Relaxed structures: Hg0.6875Zn0.3125Te/Hg0.0625Zn0.9375Te on Zn0.875Cd0.125Te(001)

Each layer is strained to the substrate's lattice, and an alloy is one quasirandom cell.

A superlattice of the two layers (Hg20Te48Zn28), relaxed in r2SCAN:
96
Lattice="8.6861 0 0 0 8.6861 0 0 0 38.4181" pbc="T T T"
Zn 4.345 0.02 0.819
Hg 0.016 4.346 0.76
Hg 0.028 0.018 0.924
Hg 4.325 4.346 0.882
Te 2.322 0.015 2.504
Te 6.39 0.046 2.469
Te 6.549 4.326 2.54
Te 2.136 4.355 2.58
Hg 6.479 6.545 4.201
Hg 2.214 2.169 4.309
Hg 6.476 2.173 4.312
Hg 2.227 6.544 4.31
Te 8.657 6.534 5.945
Te 0 2.17 6.008
Te 4.347 2.297 6.13
Te 4.394 6.408 6.076
Zn 4.372 4.375 7.74
Hg 8.638 4.378 7.745
Hg 4.37 8.676 7.678
Hg 8.635 8.666 7.726
Te 2.279 4.462 9.315
Te 6.391 4.347 9.434
Te 2.172 8.596 9.393
Te 6.496 0.008 9.503
Hg 2.196 2.207 10.968
Zn 6.467 2.182 10.958
Zn 2.211 6.515 10.953
Zn 6.481 6.512 10.958
Te 0.005 6.488 12.386
Te 8.566 2.215 12.511
Te 4.343 6.636 12.505
Te 4.445 2.064 12.623
Hg 4.36 4.391 14.14
Zn 4.369 8.657 14.212
Hg 8.667 8.655 14.178
Hg 8.645 4.401 14.255
Te 2.272 8.678 15.796
Te 2.197 4.343 15.9
Te 6.416 8.639 15.852
Te 6.464 4.378 15.968
Hg 2.23 2.139 17.608
Hg 6.442 2.133 17.613
Hg 2.233 6.539 17.612
Hg 6.444 6.544 17.723
Te 8.683 2.248 19.293
Te 0.024 6.418 19.333
Te 4.333 2.141 19.465
Te 4.305 6.52 19.504
Hg 0 0.005 20.934
Zn 0.004 4.317 20.899
Zn 4.321 0 20.987
Zn 4.327 4.316 20.957
Te 6.524 4.321 22.433
Te 2.153 4.317 22.453
Te 2.252 8.679 22.579
Te 6.418 8.67 22.556
Zn 2.178 2.186 24.018
Zn 6.508 2.181 23.989
Zn 2.178 6.464 23.993
Zn 6.508 6.462 23.984
Te 4.35 2.168 25.506
Te 8.679 2.158 25.489
Te 4.346 6.482 25.496
Te 8.684 6.492 25.479
Zn 0 4.326 26.99
Zn 4.349 4.327 26.992
Zn 0.002 8.664 26.984
Zn 4.35 8.664 26.993
Te 2.184 4.336 28.471
Te 6.509 4.337 28.475
Te 2.172 8.678 28.496
Te 6.523 8.678 28.5
Zn 2.187 2.178 29.984
Zn 6.508 2.179 29.984
Zn 2.187 6.496 29.983
Zn 6.509 6.496 29.983
Te 0.005 2.285 31.445
Te 0.005 6.395 31.443
Te 4.35 2.175 31.504
Te 4.35 6.508 31.502
Zn 4.362 4.344 33.018
Hg 0.006 8.682 33.03
Zn 4.359 8.684 32.992
Zn 0.013 4.342 33.087
Te 6.405 0.001 34.619
Te 6.502 4.348 34.571
Te 2.211 4.35 34.563
Te 2.3 8.685 34.607
Zn 2.223 2.178 36.07
Zn 6.468 2.179 36.09
Zn 2.224 6.516 36.089
Zn 6.47 6.514 36.098
Te 0.01 2.141 37.483
Te 0.007 6.563 37.499
Te 4.338 2.106 37.634
Te 4.344 6.599 37.652
